Relaxed structures from a DFT study of Ta at the (10-11)[1-210] symmetric tilt grain boundary in hcp Ru

They can include metastable forms and reference structures, such as a clean host or a free molecule. Learned potentials proposed many of the starting structures, and made any amorphous part.

A bicrystal and its third vector (Ru139Ta), relaxed in r2SCAN:
140
Lattice="6.7603 -4.8633 0 6.7603 4.8633 0 0 0 28.8941" pbc="T T T"
Ru 6.082 -2.67 0
Ru 8.786 -2.67 0
Ru 2.026 -0.428 0
Ru 4.73 -0.428 0
Ru 7.434 -0.428 0
Ru 10.138 -0.428 0
Ru 12.842 -0.427 0
Ru 4.73 2.195 0
Ru 7.434 2.195 0
Ru 10.138 2.194 0
Ru 7.434 -4.099 1.887
Ru 3.377 0.764 1.888
Ru 6.082 0.764 1.888
Ru 8.787 0.764 1.888
Ru 11.49 0.764 1.887
Ru 4.729 -1.521 2.276
Ru 7.435 -1.521 2.276
Ru 10.138 -1.521 2.276
Ru 6.082 3.341 2.275
Ru 8.786 3.342 2.276
Ru 6.082 -3.009 3.977
Ru 8.787 -3.011 3.976
Ru 4.731 1.852 3.976
Ru 7.434 1.852 3.976
Ru 10.137 1.853 3.976
Ru 0.673 -0.394 4.296
Ru 3.379 -0.394 4.296
Ru 6.082 -0.395 4.296
Ru 8.786 -0.394 4.296
Ru 11.491 -0.394 4.296
Ru 4.732 -1.881 6.017
Ru 7.433 -1.881 6.017
Ru 10.139 -1.879 6.018
Ru 6.082 2.983 6.018
Ru 8.786 2.984 6.018
Ru 6.082 -4.126 6.363
Ru 2.025 0.74 6.363
Ru 4.73 0.739 6.363
Ru 7.435 0.739 6.363
Ru 10.139 0.74 6.363
Ru 3.376 -0.75 8.069
Ru 6.083 -0.755 8.072
Ru 8.789 -0.75 8.069
Ru 11.491 -0.754 8.067
Ru 7.435 4.109 8.067
Ru 4.729 -2.996 8.414
Ru 7.436 -2.996 8.414
Ru 3.379 1.868 8.409
Ru 6.083 1.867 8.414
Ru 8.786 1.868 8.409
Ru 2.034 0.382 10.13
Ru 4.732 0.384 10.124
Ru 7.434 0.384 10.124
Ru 10.131 0.382 10.131
Ru 12.843 0.374 10.142
Ru 3.381 -1.871 10.455
Ru 6.083 -1.869 10.462
Ru 8.784 -1.871 10.455
Ru 4.727 2.995 10.459
Ru 7.439 2.995 10.459
Ru 4.732 -3.367 12.152
Ru 7.434 -3.366 12.152
Ru 3.374 1.514 12.172
Ru 6.083 1.492 12.159
Ru 8.792 1.514 12.173
Ru 2.029 -0.78 12.547
Ru 4.714 -0.76 12.523
Ru 7.452 -0.76 12.523
Ru 10.137 -0.78 12.547
Ru 6.083 4.09 12.553
Ru 3.349 -2.213 14.448
Ta 6.083 -2.211 14.447
Ru 8.817 -2.213 14.448
Ru 0.68 0.388 14.447
Ru 3.388 0.395 14.447
Ru 6.083 0.437 14.447
Ru 8.777 0.395 14.447
Ru 11.485 0.388 14.447
Ru 4.737 2.642 14.447
Ru 7.429 2.642 14.448
Ru 2.028 -0.78 16.347
Ru 10.137 -0.78 16.347
Ru 6.082 4.09 16.341
Ru 4.713 -0.759 16.372
Ru 7.451 -0.759 16.372
Ru 4.731 -3.365 16.742
Ru 7.434 -3.366 16.742
Ru 3.373 1.515 16.722
Ru 6.082 1.493 16.735
Ru 8.792 1.515 16.722
Ru 3.381 -1.871 18.439
Ru 6.083 -1.869 18.432
Ru 8.784 -1.871 18.439
Ru 4.727 2.996 18.435
Ru 7.438 2.996 18.435
Ru 2.034 0.381 18.763
Ru 4.732 0.383 18.77
Ru 7.433 0.383 18.77
Ru 10.131 0.381 18.763
Ru 12.843 0.374 18.752
Ru 4.729 -2.997 20.48
Ru 7.436 -2.997 20.48
Ru 3.378 1.867 20.485
Ru 6.082 1.866 20.48
Ru 8.786 1.867 20.485
Ru 3.376 -0.751 20.825
Ru 6.082 -0.756 20.823
Ru 8.789 -0.751 20.825
Ru 11.49 -0.755 20.827
Ru 7.434 4.109 20.827
Ru 6.082 -4.125 22.531
Ru 2.026 0.741 22.532
Ru 4.73 0.74 22.531
Ru 7.435 0.74 22.531
Ru 10.139 0.741 22.531
Ru 4.732 -1.88 22.878
Ru 7.433 -1.88 22.878
Ru 10.139 -1.878 22.877
Ru 6.082 2.984 22.877
Ru 8.786 2.985 22.877
Ru 0.673 -0.394 24.599
Ru 3.379 -0.394 24.599
Ru 6.082 -0.394 24.599
Ru 8.786 -0.394 24.599
Ru 11.491 -0.394 24.599
Ru 6.082 -3.01 24.917
Ru 8.787 -3.011 24.919
Ru 4.73 1.852 24.919
Ru 7.434 1.852 24.919
Ru 10.137 1.852 24.919
Ru 4.729 -1.522 26.618
Ru 7.435 -1.522 26.618
Ru 10.138 -1.522 26.619
Ru 6.082 3.34 26.62
Ru 8.786 3.341 26.619
Ru 7.434 -4.099 27.008
Ru 3.377 0.764 27.007
Ru 6.082 0.764 27.007
Ru 8.787 0.764 27.007
Ru 11.49 0.764 27.008

A bicrystal and its third vector (Ru83Ta), relaxed in r2SCAN:
84
Lattice="4.0562 -4.8633 0 4.0562 4.8633 0 0 0 28.9169" pbc="T T T"
Ru 3.38 -2.664 0.002
Ru 2.028 -0.421 0.001
Ru 4.733 -0.421 0.001
Ru 7.436 -0.424 0.001
Ru 2.026 2.199 0.002
Ru 4.734 2.199 0.002
Ru 0.678 0.77 1.89
Ru 3.38 0.771 1.888
Ru 6.082 0.77 1.89
Ru 2.028 -1.516 2.276
Ru 4.732 -1.516 2.276
Ru 3.38 3.349 2.278
Ru 3.38 -3.003 3.976
Ru 2.027 1.859 3.978
Ru 4.734 1.859 3.978
Ru 0.675 -0.389 4.296
Ru 3.38 -0.39 4.297
Ru 6.085 -0.389 4.297
Ru 2.027 -1.876 6.019
Ru 4.734 -1.876 6.019
Ru 3.38 2.99 6.02
Ru 2.03 0.744 6.364
Ru 4.731 0.744 6.364
Ru 7.436 0.745 6.364
Ru 0.675 -0.748 8.068
Ru 3.38 -0.744 8.077
Ru 6.085 -0.748 8.068
Ru 4.73 -2.989 8.413
Ru 3.38 1.869 8.414
Ru 6.087 1.874 8.413
Ru 2.031 0.387 10.124
Ru 4.729 0.387 10.124
Ru 7.436 0.385 10.144
Ru 3.38 -1.866 10.463
Ru 6.085 -1.866 10.46
Ru 4.731 2.997 10.46
Ru 4.728 -3.354 12.162
Ru 3.38 1.501 12.177
Ru 6.089 1.509 12.162
Ru 2.021 -0.757 12.522
Ru 4.739 -0.756 12.522
Ru 7.436 -0.766 12.564
Ta 3.38 -2.213 14.46
Ru 6.099 -2.219 14.46
Ru 0.69 0.38 14.46
Ru 3.38 0.43 14.46
Ru 6.071 0.381 14.46
Ru 4.718 2.644 14.46
Ru 2.021 -0.757 16.398
Ru 4.74 -0.756 16.398
Ru 7.437 -0.766 16.356
Ru 3.38 1.501 16.743
Ru 4.728 -3.354 16.757
Ru 6.089 1.509 16.757
Ru 3.38 -1.866 18.457
Ru 6.086 -1.866 18.46
Ru 4.731 2.997 18.46
Ru 2.031 0.387 18.796
Ru 4.73 0.387 18.796
Ru 7.437 0.385 18.776
Ru 4.73 -2.989 20.507
Ru 3.38 1.869 20.506
Ru 6.087 1.874 20.507
Ru 3.38 -0.744 20.843
Ru 0.676 -0.748 20.852
Ru 6.085 -0.748 20.852
Ru 2.03 0.744 22.556
Ru 4.731 0.744 22.556
Ru 7.436 0.745 22.556
Ru 2.027 -1.876 22.901
Ru 4.734 -1.876 22.901
Ru 3.38 2.99 22.9
Ru 0.675 -0.389 24.623
Ru 3.38 -0.39 24.622
Ru 6.085 -0.389 24.623
Ru 3.38 -3.003 24.943
Ru 2.027 1.859 24.942
Ru 4.734 1.859 24.942
Ru 2.029 -1.516 26.644
Ru 4.732 -1.516 26.644
Ru 3.38 3.349 26.641
Ru 0.678 0.771 27.03
Ru 3.38 0.772 27.032
Ru 6.082 0.771 27.03

A bicrystal and its third vector (Ru27Ta), relaxed in r2SCAN:
28
Lattice="2.7041 0 0 -1.352 4.8633 0 -0.0001 0 29.0441" pbc="T T T"
Ru 2.025 2.193 0.001
Ru 0.673 4.438 0.001
Ru 0.673 0.767 1.89
Ru 0.673 3.345 2.276
Ru 2.025 1.857 3.978
Ru -0.679 4.473 4.295
Ru 0.673 2.99 6.019
Ru 2.025 0.746 6.364
Ru -0.679 4.12 8.072
Ru 0.673 1.877 8.412
Ru 2.025 0.393 10.121
Ru -0.679 2.997 10.468
Ru 0.673 1.493 12.17
Ru 0.673 4.129 12.528
Ru 0.673 0.346 14.523
Ta -0.678 2.62 14.523
Ru 0.673 4.128 16.518
Ru 0.673 1.493 16.876
Ru -0.679 2.997 18.578
Ru 2.025 0.392 18.925
Ru 0.673 1.877 20.634
Ru -0.679 4.119 20.974
Ru 2.025 0.746 22.682
Ru 0.673 2.99 23.027
Ru -0.679 4.473 24.752
Ru 2.025 1.857 25.068
Ru 0.673 3.344 26.77
Ru 0.673 0.767 27.157
